Relaxed structures from a DFT study of a vacancy of Al next to a vacancy of N in AlN (P63mc)

They can include metastable forms and reference structures, such as a clean host or a free molecule. Learned potentials proposed many of the starting structures, and made any amorphous part.

A periodic cell (149 Al and 149 N atoms), relaxed in HSE06:
298
Lattice="15.5237 0 0 -7.7618 13.4439 0 0 0 14.9044" pbc="T T T"
Al 0.009 1.778 0
Al 3.11 1.796 0
Al 6.208 1.793 0.002
Al 9.307 1.787 0.004
Al 12.411 1.773 0.005
Al 4.656 4.485 0.003
Al 7.753 4.48 0.004
Al 10.853 4.474 0.002
Al 6.2 7.171 0.002
Al 9.292 7.174 0.005
Al -4.666 9.876 0
Al 4.652 9.857 -0.001
Al 7.754 9.86 0.002
Al -6.21 12.548 -0.001
Al 0.001 12.547 0.003
Al 3.1 12.541 0.002
Al 6.206 12.542 0.002
Al -3.1 12.552 0
Al -1.517 6.295 1.808
N 0.044 7.197 1.831
N -0.001 1.791 1.899
N 3.106 1.795 1.894
N 6.21 1.794 1.898
N 9.314 1.795 1.902
N 12.419 1.796 1.906
N -1.549 4.466 1.872
N 1.546 4.477 1.864
N 4.654 4.485 1.899
N 7.763 4.481 1.902
N 10.871 4.485 1.906
N -3.118 7.182 1.872
N 3.109 7.177 1.867
N 6.208 7.171 1.896
N 9.316 7.17 1.906
N -4.66 9.861 1.899
N -1.56 9.857 1.864
N 1.56 9.86 1.867
N 4.659 9.861 1.893
N 7.761 9.859 1.9
N -6.212 12.547 1.895
N -3.103 12.549 1.894
N 0 12.545 1.899
N 3.104 12.548 1.896
N 6.208 12.549 1.9
Al 1.562 0.896 2.477
Al 4.658 0.898 2.485
Al 7.758 0.89 2.488
Al 10.859 0.887 2.482
Al 13.974 0.892 2.482
Al 0.025 3.589 2.464
Al 3.096 3.596 2.494
Al 6.201 3.586 2.488
Al 9.308 3.582 2.488
Al 12.419 3.586 2.467
Al 1.56 6.277 2.54
Al 4.638 6.282 2.497
Al 7.749 6.273 2.481
Al 10.867 6.275 2.467
Al -3.09 8.984 2.464
Al 0.005 8.969 2.54
Al 3.093 8.957 2.482
Al 6.201 8.962 2.485
Al 9.311 8.968 2.482
Al -1.548 11.64 2.494
Al 1.549 11.632 2.497
Al 4.651 11.646 2.485
Al -4.653 11.661 2.477
Al 7.76 11.651 2.483
N 1.679 6.175 4.329
N -0.023 9.123 4.329
N 1.565 0.883 4.376
N 4.659 0.898 4.381
N 7.762 0.9 4.383
N 10.862 0.9 4.379
N 13.974 0.901 4.388
N 3.114 3.548 4.387
N 0.018 3.556 4.368
N 6.212 3.585 4.383
N 9.326 3.593 4.388
N 12.427 3.597 4.379
N 4.681 6.281 4.387
N 7.762 6.27 4.379
N 10.88 6.276 4.378
N -3.121 8.994 4.368
N 3.107 8.965 4.374
N 6.214 8.966 4.382
N 9.319 8.964 4.388
N -4.663 11.67 4.376
N -1.581 11.68 4.387
N 1.569 11.67 4.387
N 4.662 11.655 4.382
N 7.763 11.653 4.382
Al 0.034 1.748 4.97
Al 3.116 1.787 4.973
Al 6.208 1.792 4.967
Al 9.306 1.788 4.97
Al 12.4 1.75 4.971
Al 1.581 4.518 4.973
Al 4.644 4.49 4.959
Al 7.753 4.478 4.97
Al 10.862 4.48 4.992
Al 3.053 7.154 4.955
Al 6.199 7.174 4.969
Al 9.267 7.176 4.971
Al 1.512 9.824 4.955
Al -4.68 9.912 4.97
Al -1.507 9.866 4.973
Al 4.641 9.85 4.964
Al 7.751 9.862 4.97
Al -6.212 12.547 4.97
Al 0.001 12.534 4.959
Al 3.102 12.538 4.969
Al 6.206 12.538 4.97
Al -3.104 12.562 4.973
Al -1.517 4.122 5.107
Al -3.399 7.381 5.107
N -0.003 1.799 6.867
N 3.104 1.785 6.871
N 6.209 1.793 6.866
N 9.316 1.796 6.867
N 12.419 1.802 6.865
N -1.564 4.474 6.882
N 1.553 4.464 6.878
N 4.659 4.48 6.863
N 7.764 4.483 6.867
N 10.867 4.483 6.881
N -3.118 7.166 6.882
N 3.109 7.17 6.868
N 6.218 7.173 6.867
N 9.322 7.167 6.865
N -4.654 9.854 6.867
N -1.568 9.87 6.878
N 1.554 9.863 6.868
N 4.66 9.861 6.864
N 7.764 9.86 6.866
N -6.213 12.547 6.867
N -3.112 12.552 6.871
N -0.001 12.551 6.863
N 3.11 12.555 6.867
N 6.211 12.551 6.866
N -0.028 7.155 7.153
Al 7.759 0.892 7.449
Al 3.108 3.586 7.449
Al 6.204 3.586 7.449
Al 1.528 6.289 7.425
Al 4.647 6.278 7.44
Al 0 8.935 7.425
Al 3.093 8.957 7.438
Al 6.203 8.963 7.45
Al 1.55 11.642 7.44
Al 4.654 11.647 7.45
Al -1.551 11.655 7.449
Al 1.558 0.896 7.458
Al 4.658 0.898 7.456
Al 10.86 0.891 7.457
Al 13.972 0.893 7.457
Al 0.034 3.587 7.493
Al 9.302 3.579 7.461
Al 12.396 3.575 7.499
Al -1.533 6.286 7.497
Al 7.753 6.273 7.457
Al 10.845 6.26 7.499
Al -3.087 8.993 7.493
Al 9.311 8.966 7.457
Al -4.656 11.658 7.458
Al 7.759 11.651 7.455
N 7.762 0.901 9.348
N 3.111 3.575 9.349
N 6.213 3.585 9.348
N 4.67 6.272 9.342
N 3.109 8.966 9.343
N 6.212 8.964 9.348
N -1.559 11.663 9.349
N 1.556 11.665 9.343
N 4.659 11.655 9.348
N 1.549 0.895 9.352
N 4.657 0.897 9.352
N 10.867 0.901 9.351
N 13.969 0.896 9.352
N -0.011 3.584 9.377
N 9.313 3.586 9.356
N 12.413 3.578 9.38
N -1.611 6.241 9.401
N 1.587 6.251 9.373
N 7.765 6.274 9.351
N 10.857 6.274 9.38
N -3.112 8.955 9.377
N -0.003 9.005 9.373
N 9.312 8.962 9.352
N -4.66 11.651 9.352
N 7.761 11.652 9.351
Al 0 7.171 9.815
Al -0.001 1.785 9.944
Al 3.108 1.792 9.936
Al 6.21 1.794 9.935
Al 9.311 1.789 9.939
Al 12.416 1.779 9.949
Al 1.568 4.482 9.936
Al 4.658 4.484 9.928
Al 7.757 4.481 9.939
Al 3.113 7.17 9.92
Al 6.207 7.171 9.931
Al 9.301 7.176 9.949
Al -4.665 9.863 9.944
Al -1.545 9.873 9.936
Al 1.555 9.867 9.92
Al 4.654 9.858 9.928
Al 7.757 9.86 9.938
Al -6.212 12.547 9.939
Al 0.001 12.549 9.928
Al 3.104 12.546 9.931
Al 6.207 12.544 9.938
Al -3.105 12.552 9.936
Al -1.56 4.478 9.981
Al 10.856 4.477 9.956
Al -3.113 7.167 9.981
N -0.002 1.783 11.837
N 3.104 1.789 11.833
N 6.21 1.794 11.834
N 9.314 1.793 11.837
N 12.418 1.787 11.843
N 1.557 4.468 11.831
N 4.66 4.481 11.827
N 7.761 4.482 11.837
N 10.86 4.478 11.848
N -0.01 7.166 11.81
N 3.119 7.177 11.819
N 6.213 7.172 11.83
N 9.308 7.173 11.842
N -4.667 9.863 11.837
N -1.563 9.871 11.831
N 1.564 9.869 11.819
N 4.663 9.863 11.826
N 7.761 9.86 11.835
N -6.212 12.547 11.835
N 6.209 12.548 11.835
N -3.109 12.551 11.833
N 0 12.552 11.827
N 3.107 12.551 11.83
N -1.556 4.48 11.889
N -3.109 7.169 11.889
Al 1.557 0.894 12.42
Al 4.658 0.898 12.42
Al 7.759 0.894 12.421
Al 10.861 0.889 12.424
Al 13.971 0.89 12.426
Al 0.017 3.572 12.412
Al 3.112 3.583 12.416
Al 6.205 3.585 12.421
Al 9.303 3.58 12.427
Al 12.405 3.572 12.424
Al -1.536 6.284 12.432
Al 1.561 6.277 12.366
Al 4.658 6.275 12.411
Al 7.752 6.274 12.424
Al 10.847 6.269 12.424
Al -3.108 8.985 12.412
Al 0.006 8.97 12.366
Al 3.108 8.965 12.405
Al 6.206 8.963 12.418
Al 9.308 8.967 12.426
Al 4.655 11.649 12.418
Al -4.658 11.658 12.42
Al -1.551 11.66 12.416
Al 1.553 11.653 12.411
Al 7.76 11.651 12.421
N 1.557 0.893 14.317
N 4.658 0.898 14.316
N 7.76 0.897 14.319
N 10.862 0.894 14.322
N 13.97 0.895 14.325
N 0.015 3.566 14.305
N 3.112 3.583 14.309
N 6.208 3.585 14.319
N 9.309 3.583 14.325
N 12.399 3.569 14.321
N 1.577 6.268 14.265
N 4.665 6.27 14.306
N 7.756 6.272 14.322
N 10.842 6.267 14.32
N -3.115 8.987 14.305
N 0.007 8.988 14.265
N 3.108 8.966 14.298
N 6.209 8.963 14.316
N 9.312 8.964 14.325
N -4.658 11.658 14.317
N -1.552 11.661 14.309
N 1.552 11.661 14.306
N 4.656 11.653 14.316
N 7.761 11.652 14.32
N -1.548 6.277 14.449
Al -1.547 4.401 14.84
Al -3.173 7.216 14.84
Al 0.099 7.228 14.838
Al 1.567 4.487 14.888
Al 3.117 7.173 14.892
Al -1.541 9.87 14.888
Al 1.561 9.87 14.892

A periodic cell (149 Al and 149 N atoms, charge -1, net moment 1 μB), relaxed in HSE06:
298
Lattice="15.5237 0 0 -7.7618 13.4439 0 0 0 14.9044" pbc="T T T"
Al 0.003 1.79 0.002
Al 3.106 1.797 0.003
Al 6.207 1.792 0.004
Al 9.31 1.788 0.004
Al 12.416 1.785 0.003
Al 4.653 4.485 0.005
Al 7.755 4.481 0.004
Al 10.86 4.478 0.002
Al 6.202 7.17 0.003
Al 9.306 7.172 0.003
Al -4.658 9.863 0.002
Al 4.651 9.856 0
Al 7.757 9.859 0.003
Al -6.209 12.548 0.002
Al -3.101 12.547 0.003
Al 0 12.543 0.005
Al 3.1 12.542 0.003
Al 6.206 12.545 0.003
N -0.002 1.793 1.9
N 3.104 1.794 1.897
N 6.209 1.793 1.901
N 9.313 1.792 1.902
N 12.419 1.794 1.902
N -1.553 4.478 1.894
N 1.546 4.476 1.868
N 4.653 4.484 1.901
N 7.76 4.481 1.902
N 10.865 4.481 1.903
N -3.109 7.172 1.894
N 0.016 7.18 1.871
N 3.108 7.178 1.868
N 6.209 7.171 1.898
N 9.315 7.17 1.902
N -4.658 9.857 1.9
N -1.56 9.857 1.868
N 1.56 9.858 1.868
N 4.66 9.861 1.895
N 7.762 9.859 1.9
N -6.211 12.548 1.899
N -3.105 12.547 1.897
N 0 12.543 1.901
N 3.104 12.548 1.898
N 6.209 12.549 1.9
Al -1.527 6.289 2.239
Al 1.556 0.898 2.484
Al 4.655 0.896 2.488
Al 7.758 0.888 2.49
Al 10.862 0.889 2.487
Al 13.972 0.895 2.487
Al 0.021 3.59 2.476
Al 3.094 3.596 2.497
Al 6.2 3.587 2.49
Al 9.307 3.581 2.488
Al 12.413 3.583 2.479
Al 1.562 6.276 2.544
Al 4.638 6.282 2.499
Al 7.753 6.275 2.487
Al 10.861 6.271 2.479
Al -3.091 8.98 2.476
Al 0.006 8.971 2.544
Al 3.095 8.957 2.485
Al 6.203 8.962 2.487
Al 9.313 8.965 2.487
Al -1.549 11.637 2.497
Al 1.55 11.632 2.499
Al 4.653 11.647 2.487
Al -4.654 11.655 2.484
Al 7.761 11.651 2.486
N 1.691 6.177 4.331
N -0.015 9.132 4.331
N 1.551 0.892 4.383
N 4.654 0.895 4.384
N 7.761 0.897 4.386
N 10.87 0.905 4.384
N 13.973 0.899 4.386
N 3.113 3.548 4.388
N -0.004 3.586 4.374
N 6.209 3.584 4.386
N 9.317 3.587 4.386
N 12.418 3.589 4.379
N 4.687 6.282 4.388
N 7.77 6.273 4.384
N 10.869 6.272 4.379
N -3.106 8.959 4.374
N 3.112 8.967 4.376
N 6.216 8.968 4.384
N 9.317 8.963 4.386
N -4.662 11.653 4.383
N -1.581 11.678 4.388
N 1.574 11.674 4.388
N 4.664 11.655 4.384
N 7.763 11.652 4.384
Al 0.008 1.786 4.972
Al 3.109 1.787 4.975
Al 6.206 1.791 4.968
Al 9.31 1.787 4.97
Al 12.416 1.778 4.974
Al -1.543 4.371 5.013
Al 1.57 4.519 4.969
Al 4.642 4.491 4.961
Al 7.755 4.481 4.97
Al 10.861 4.479 4.979
Al -3.196 7.234 5.013
Al 3.061 7.156 4.959
Al 6.208 7.173 4.971
Al 9.299 7.175 4.974
Al 1.518 9.829 4.959
Al -4.659 9.87 4.972
Al -1.512 9.857 4.969
Al 4.645 9.853 4.967
Al 7.758 9.861 4.971
Al -6.212 12.547 4.971
Al 0 12.53 4.961
Al 3.107 12.546 4.971
Al 6.209 12.545 4.971
Al -3.108 12.555 4.975
N -0.003 1.796 6.869
N 3.104 1.785 6.873
N 6.208 1.793 6.868
N 9.315 1.794 6.868
N 12.419 1.797 6.868
N -1.563 4.482 6.862
N 1.555 4.464 6.874
N 4.658 4.48 6.866
N 7.763 4.482 6.868
N 10.864 4.481 6.872
N -3.11 7.161 6.862
N 3.114 7.173 6.869
N 6.219 7.173 6.87
N 9.318 7.169 6.868
N -4.656 9.855 6.869
N -1.566 9.87 6.874
N 1.559 9.867 6.869
N 4.661 9.862 6.868
N 7.765 9.86 6.869
N -6.212 12.547 6.869
N -0.001 12.55 6.866
N -3.112 12.552 6.873
N 3.111 12.555 6.87
N 6.211 12.551 6.869
N -0.019 7.16 7.173
Al 7.759 0.892 7.45
Al 3.103 3.586 7.449
Al 6.204 3.586 7.45
Al 1.533 6.286 7.424
Al 4.65 6.278 7.443
Al 0 8.94 7.424
Al 3.094 8.957 7.442
Al 1.552 11.644 7.443
Al -1.553 11.65 7.449
Al 1.553 0.898 7.455
Al 4.656 0.896 7.456
Al 10.864 0.894 7.456
Al 13.972 0.897 7.456
Al 0.015 3.595 7.462
Al 9.307 3.582 7.457
Al 12.41 3.583 7.469
Al -1.535 6.284 7.483
Al 7.758 6.274 7.456
Al 10.86 6.268 7.469
Al -3.089 8.972 7.462
Al 6.206 8.963 7.451
Al 9.314 8.964 7.456
Al 4.655 11.649 7.451
Al -4.656 11.652 7.455
Al 7.761 11.651 7.455
N 7.762 0.9 9.35
N 6.212 3.584 9.35
N 4.671 6.272 9.346
N 3.109 8.966 9.348
N 1.557 11.665 9.346
N 1.55 0.895 9.353
N 4.657 0.897 9.354
N 10.866 0.9 9.353
N 13.969 0.896 9.354
N -0.008 3.584 9.358
N 3.111 3.574 9.351
N 9.313 3.585 9.355
N 12.412 3.577 9.36
N -1.61 6.241 9.391
N 1.595 6.248 9.369
N 7.764 6.273 9.353
N 10.856 6.273 9.36
N -3.11 8.957 9.358
N -0.002 9.014 9.369
N 6.213 8.964 9.351
N 9.312 8.962 9.354
N -4.66 11.651 9.353
N -1.559 11.663 9.351
N 4.66 11.654 9.351
N 7.761 11.652 9.353
Al 0.002 7.172 9.792
Al -0.001 1.793 9.938
Al 3.106 1.792 9.936
Al 6.209 1.793 9.936
Al 9.312 1.791 9.938
Al 12.417 1.787 9.943
Al 1.561 4.481 9.933
Al 4.656 4.483 9.93
Al 7.758 4.481 9.938
Al 10.863 4.48 9.944
Al 3.111 7.168 9.925
Al 6.209 7.17 9.933
Al 9.308 7.172 9.943
Al -4.658 9.859 9.938
Al -1.548 9.868 9.933
Al 1.553 9.867 9.925
Al 4.654 9.858 9.93
Al 7.759 9.859 9.938
Al -6.211 12.548 9.939
Al 0 12.547 9.93
Al 3.104 12.548 9.933
Al 6.208 12.546 9.938
Al -3.105 12.55 9.936
Al -1.56 4.475 9.959
Al -3.114 7.167 9.959
N -0.001 1.787 11.836
N 3.104 1.789 11.835
N 6.209 1.793 11.836
N 9.313 1.793 11.838
N 12.417 1.79 11.841
N 1.553 4.469 11.833
N 4.659 4.48 11.829
N 7.761 4.481 11.838
N 10.863 4.48 11.842
N -0.004 7.168 11.78
N 3.116 7.175 11.826
N 6.213 7.171 11.833
N 9.311 7.171 11.841
N -4.663 9.861 11.836
N -1.563 9.866 11.833
N 1.561 9.867 11.826
N 4.663 9.863 11.829
N 7.762 9.86 11.837
N -6.211 12.547 11.837
N -3.108 12.55 11.835
N 6.21 12.548 11.837
N 0 12.55 11.829
N 3.107 12.551 11.833
N -1.556 4.472 11.857
N -3.115 7.172 11.857
Al 1.554 0.896 12.421
Al 4.656 0.896 12.422
Al 7.759 0.893 12.422
Al 10.864 0.893 12.424
Al 13.971 0.894 12.424
Al 0.006 3.58 12.417
Al 3.106 3.585 12.417
Al 6.205 3.585 12.422
Al 9.309 3.582 12.424
Al 12.414 3.58 12.425
Al -1.537 6.283 12.396
Al 1.547 6.281 12.374
Al 4.656 6.275 12.415
Al 7.757 6.274 12.424
Al 10.86 6.273 12.425
Al -3.106 8.971 12.417
Al 0.003 8.956 12.374
Al 3.106 8.964 12.408
Al 6.207 8.963 12.42
Al 9.312 8.965 12.424
Al 4.655 11.65 12.42
Al -4.657 11.654 12.421
Al -1.552 11.654 12.417
Al 1.552 11.651 12.415
Al 7.761 11.651 12.423
N 1.552 0.896 14.319
N 4.656 0.896 14.319
N 7.76 0.896 14.32
N 10.864 0.896 14.322
N 13.971 0.896 14.322
N 0.001 3.578 14.313
N 3.108 3.584 14.311
N 6.208 3.585 14.32
N 9.311 3.584 14.323
N 12.412 3.581 14.325
N -1.549 6.276 14.331
N 1.557 6.274 14.28
N 4.66 6.271 14.31
N 7.76 6.273 14.322
N 10.859 6.271 14.325
N -3.111 8.968 14.313
N 0.002 8.967 14.28
N 3.109 8.965 14.3
N 6.21 8.963 14.317
N 9.313 8.963 14.322
N -4.658 11.653 14.319
N -1.552 11.656 14.311
N 1.551 11.657 14.31
N 4.657 11.652 14.317
N 7.761 11.652 14.321
Al -1.548 4.467 14.869
Al 1.557 4.49 14.892
Al -3.115 7.182 14.869
Al 0.031 7.189 14.873
Al 3.103 7.172 14.892
Al -1.543 9.859 14.892
Al 1.553 9.857 14.892

A periodic cell (149 Al and 149 N atoms, charge -2), relaxed in HSE06:
298
Lattice="15.5237 0 0 -7.7618 13.4439 0 0 0 14.9044" pbc="T T T"
Al -0.001 1.798 0.005
Al 3.103 1.798 0.005
Al 6.206 1.791 0.006
Al 9.311 1.789 0.005
Al 12.417 1.793 0.005
Al 4.649 4.485 0.008
Al 7.757 4.481 0.005
Al 10.863 4.48 0.005
Al -0.002 7.17 0.012
Al 6.202 7.169 0.005
Al 9.313 7.17 0.005
Al -4.654 9.856 0.005
Al 4.65 9.856 0.003
Al 7.76 9.857 0.004
Al -6.209 12.549 0.005
Al -3.102 12.544 0.005
Al -0.001 12.54 0.008
Al 3.099 12.542 0.005
Al 6.207 12.548 0.004
N -0.004 1.794 1.901
N 3.102 1.793 1.898
N 6.207 1.792 1.903
N 9.31 1.79 1.902
N 12.416 1.792 1.9
N -1.559 4.486 1.902
N 1.545 4.475 1.871
N 4.651 4.484 1.903
N 7.757 4.48 1.902
N 10.859 4.478 1.899
N -3.105 7.163 1.902
N -0.018 7.16 1.909
N 3.103 7.178 1.871
N 6.207 7.17 1.899
N 9.312 7.169 1.9
N -4.658 9.856 1.901
N -1.562 9.856 1.871
N 1.558 9.855 1.871
N 4.66 9.861 1.897
N 7.762 9.859 1.901
N -6.21 12.548 1.902
N -3.106 12.546 1.898
N -0.002 12.542 1.903
N 3.103 12.546 1.899
N 6.209 12.549 1.901
Al 1.551 0.901 2.489
Al 4.652 0.894 2.491
Al 7.757 0.887 2.493
Al 10.864 0.891 2.49
Al 13.971 0.899 2.489
Al 0.007 3.599 2.483
Al 3.088 3.597 2.5
Al 6.198 3.587 2.493
Al 9.308 3.582 2.49
Al 12.416 3.587 2.488
Al -1.549 6.277 2.535
Al 1.547 6.278 2.55
Al 4.635 6.283 2.501
Al 7.755 6.275 2.49
Al 10.866 6.271 2.488
Al -3.09 8.962 2.483
Al 0 8.956 2.55
Al 3.093 8.956 2.488
Al 6.204 8.962 2.49
Al 9.316 8.962 2.489
Al -4.654 11.649 2.489
Al -1.551 11.631 2.5
Al 1.548 11.628 2.501
Al 4.653 11.648 2.49
Al 7.761 11.652 2.488
N 1.704 6.178 4.336
N -0.007 9.143 4.336
N 1.543 0.897 4.387
N 4.651 0.894 4.386
N 7.759 0.895 4.388
N 10.872 0.905 4.386
N 13.972 0.9 4.385
N 3.112 3.548 4.39
N -0.018 3.608 4.377
N 6.207 3.584 4.388
N 9.309 3.583 4.386
N 12.411 3.584 4.38
N 4.692 6.283 4.39
N 7.772 6.275 4.386
N 10.861 6.268 4.38
N -3.095 8.936 4.377
N 3.117 8.97 4.379
N 6.218 8.969 4.386
N 9.317 8.963 4.385
N -4.662 11.645 4.387
N -1.582 11.677 4.39
N 1.577 11.678 4.39
N 4.666 11.657 4.386
N 7.763 11.653 4.385
Al -1.566 4.547 4.936
Al -3.055 7.127 4.936
Al -0.006 1.815 4.968
Al 3.104 1.788 4.975
Al 6.204 1.79 4.969
Al 9.311 1.788 4.97
Al 12.422 1.799 4.971
Al 1.559 4.519 4.965
Al 4.639 4.492 4.963
Al 7.756 4.482 4.97
Al 10.863 4.48 4.967
Al 3.067 7.158 4.961
Al 6.215 7.174 4.973
Al 9.321 7.171 4.971
Al -4.641 9.843 4.968
Al -1.517 9.847 4.965
Al 1.523 9.833 4.961
Al 4.649 9.855 4.969
Al 7.765 9.86 4.971
Al -6.211 12.548 4.971
Al -0.001 12.527 4.963
Al -3.11 12.55 4.975
Al 3.11 12.552 4.973
Al 6.212 12.551 4.971
N -1.561 4.495 6.839
N -3.098 7.157 6.839
N -0.003 1.798 6.867
N 3.105 1.785 6.875
N 6.208 1.792 6.87
N 9.314 1.793 6.87
N 12.42 1.797 6.869
N 1.557 4.466 6.872
N 4.658 4.481 6.869
N 7.762 4.482 6.87
N 10.862 4.479 6.865
N 3.12 7.176 6.872
N 6.221 7.174 6.873
N 9.318 7.17 6.869
N -4.654 9.854 6.867
N -1.563 9.872 6.872
N 1.565 9.871 6.872
N 4.664 9.864 6.871
N 7.767 9.861 6.871
N -6.21 12.548 6.871
N -0.001 12.55 6.869
N -3.112 12.552 6.875
N 3.113 12.557 6.873
N 6.213 12.552 6.871
N -0.009 7.165 7.204
Al 7.76 0.892 7.45
Al 0 3.606 7.438
Al 3.099 3.587 7.449
Al 6.204 3.587 7.45
Al 12.424 3.594 7.443
Al 1.539 6.285 7.425
Al 4.653 6.279 7.445
Al 10.876 6.275 7.443
Al 0.002 8.946 7.425
Al -3.087 8.953 7.438
Al 3.097 8.959 7.445
Al -1.554 11.647 7.449
Al 1.555 11.646 7.445
Al 1.549 0.901 7.452
Al 4.655 0.896 7.456
Al 10.868 0.899 7.454
Al 13.973 0.902 7.452
Al 9.313 3.585 7.453
Al -1.536 6.284 7.471
Al 7.765 6.275 7.454
Al 6.209 8.964 7.452
Al 9.319 8.962 7.452
Al -4.655 11.648 7.452
Al 4.657 11.652 7.452
Al 7.763 11.653 7.454
N -0.007 3.586 9.346
N 12.414 3.578 9.346
N 4.673 6.273 9.35
N 10.857 6.274 9.346
N -3.108 8.957 9.346
N 1.559 11.667 9.35
N 1.55 0.895 9.353
N 4.657 0.897 9.356
N 7.761 0.9 9.351
N 10.867 0.9 9.354
N 13.97 0.896 9.353
N 3.112 3.574 9.352
N 6.212 3.584 9.351
N 9.313 3.585 9.353
N -1.609 6.242 9.386
N 1.604 6.245 9.369
N 7.765 6.273 9.354
N 0 9.023 9.369
N 3.11 8.967 9.353
N 6.214 8.965 9.353
N 9.313 8.963 9.353
N -4.66 11.651 9.353
N -1.559 11.664 9.352
N 4.661 11.655 9.353
N 7.762 11.652 9.354
Al 0.004 7.173 9.769
Al -0.001 1.799 9.933
Al 3.105 1.792 9.936
Al 6.209 1.793 9.937
Al 9.313 1.792 9.937
Al 12.418 1.794 9.936
Al -1.56 4.476 9.946
Al 1.558 4.481 9.931
Al 4.655 4.483 9.931
Al 7.76 4.481 9.937
Al 10.868 4.483 9.933
Al -3.113 7.167 9.946
Al 3.111 7.167 9.93
Al 6.212 7.17 9.935
Al 9.314 7.169 9.936
Al -4.653 9.856 9.933
Al -1.551 9.865 9.931
Al 1.552 9.867 9.93
Al 4.655 9.859 9.933
Al 7.762 9.859 9.938
Al -6.21 12.548 9.938
Al -3.106 12.549 9.936
Al 0 12.546 9.931
Al 6.209 12.549 9.938
Al 3.105 12.55 9.935
N -0.001 1.79 11.833
N 3.104 1.79 11.836
N 6.209 1.793 11.837
N 9.312 1.793 11.837
N 12.417 1.793 11.837
N -1.556 4.47 11.842
N 1.55 4.47 11.834
N 4.658 4.48 11.831
N 7.76 4.481 11.837
N 10.865 4.481 11.835
N -3.117 7.173 11.842
N -0.002 7.17 11.765
N 3.114 7.174 11.832
N 6.212 7.171 11.835
N 9.313 7.169 11.837
N -4.661 9.86 11.833
N -1.564 9.864 11.834
N 1.56 9.866 11.832
N 4.663 9.863 11.832
N 7.763 9.86 11.837
N -6.211 12.548 11.837
N -3.108 12.549 11.836
N -0.001 12.55 11.831
N 6.21 12.549 11.837
N 3.106 12.551 11.835
Al 1.551 0.898 12.422
Al 4.655 0.896 12.423
Al 7.76 0.893 12.423
Al 10.865 0.895 12.423
Al 13.971 0.898 12.422
Al -0.001 3.585 12.421
Al 3.102 3.587 12.418
Al 6.205 3.586 12.423
Al 9.313 3.585 12.422
Al 12.419 3.586 12.426
Al -1.537 6.283 12.385
Al 1.537 6.284 12.381
Al 4.654 6.275 12.419
Al 7.76 6.274 12.423
Al 10.867 6.274 12.426
Al 0 8.946 12.381
Al -3.106 8.963 12.421
Al 3.105 8.963 12.412
Al 6.208 8.963 12.421
Al 9.315 8.963 12.422
Al -1.553 11.649 12.418
Al 1.551 11.649 12.419
Al -4.657 11.651 12.422
Al 4.656 11.651 12.421
Al 7.761 11.652 12.423
N 1.55 0.897 14.32
N 4.655 0.896 14.32
N 7.759 0.895 14.322
N 10.865 0.896 14.321
N 13.97 0.896 14.32
N -0.006 3.583 14.316
N 3.105 3.585 14.313
N 6.206 3.584 14.322
N 9.31 3.583 14.321
N 12.415 3.585 14.324
N -1.551 6.275 14.297
N 1.544 6.278 14.29
N 4.657 6.272 14.313
N 7.76 6.273 14.321
N 10.864 6.272 14.324
N -3.11 8.959 14.316
N -0.001 8.954 14.29
N 3.108 8.965 14.303
N 6.209 8.963 14.319
N 9.313 8.962 14.32
N -4.659 11.65 14.32
N -1.553 11.653 14.313
N 1.55 11.654 14.313
N 4.657 11.652 14.319
N 7.761 11.652 14.321
Al -1.551 4.493 14.901
Al 1.549 4.492 14.897
Al -3.094 7.166 14.901
Al 3.094 7.171 14.897
Al 1.547 9.85 14.897
Al -1.545 9.852 14.897
